Computed properties of Ni9PbGe2 (P-3m1)

This crystal was built from Pt3Ge (Imma; itself a constructed crystal) by replacing Pt by Ni, then replacing 33.3% of the Ge by Pb in an ordered pattern.

How was it computed?
We optimised the atoms and lattice with plane-wave r2SCAN in our DFT code, keeping the symmetry. We then ran the hybrid HSE06 (our DFT code) on the result. For comparison we relaxed it with PBEsol (our DFT code) and the machine-learned potential PET-OMat-S.

Computing times, on virtual CPUs of a shared Intel Xeon server
Method | k-points | One run
r2SCAN (our DFT code) | 8×8×6 | 2.9 min on 1 CPU
r2SCAN (VASP) | 8×8×6 | not given
PBEsol (our DFT code) | 8×8×6 | 2 min on 1 CPU
r2SCAN+rVV10 (our DFT code) | 8×8×6 | 2.1 min on 1 CPU
HSE06 (our DFT code) | 8×8×6 | 4.1 min on 12 CPUs
HSE12 (our DFT code) | 8×8×6 | 4 min on 12 CPUs
PET-OMat-S | n/a | under 1 s on 1 CPU
One run is the wall time to compute the 12-atom cell from scratch, at fixed geometry with those k-points, plus any analysis of its bands, orbitals and charges, which differs between methods.

The properties listed below are for a state with no moment on Ni. HSE06 tends to make a metal's bands too wide and its moments too large, so a GGA is often nearer to measurement. The density of states is a broadened average over interpolated bands, and can be 20% or more from the value at the Fermi level itself. A review of the runs doubts the density of states, as the average over energy may be far from the value at the Fermi level itself, and can even change the other way.

Where are the atoms?
The crystal is trigonal, P-3m1 (No. 164), with a = 5.127 Å, c = 6.226 Å. Its sites are Pb 1b (0, 0, 1/2); Ge 2d (1/3, 2/3, 0.172); Ni 6i (0.3431, 0.1716, 0.156), 3f (0, 1/2, 1/2).

What does the calculation predict?
Formation energy (eV/atom): r2SCAN gives −0.069, PBEsol gives −0.156, PET-OMat-S gives −0.107
Volume per atom (Å³): r2SCAN gives 11.81, PBEsol gives 11.71, PET-OMat-S gives 12.17
Bulk modulus (GPa): PBEsol gives 200, PET-OMat-S gives 171
Density of states within 0.4 eV of E_F (states/eV per atom): r2SCAN gives 0.72, HSE06 gives 0.49, PBEsol gives 0.78
Shear modulus (GPa): PBEsol gives 83, PET-OMat-S gives 71
Debye temperature from elasticity (K): PBEsol gives 414, PET-OMat-S gives 385

It has no band gap in r2SCAN, and the states at the Fermi level are mainly Ni d. It has none in HSE06 or HSE12 either.

What is known of its stability?
At 0 K, PBEsol finds no imaginary vibration at the zone centre. Its r2SCAN energy of mixing from Ni3Ge and Ni3Pb in the Pm-3m structure is +35 meV/atom.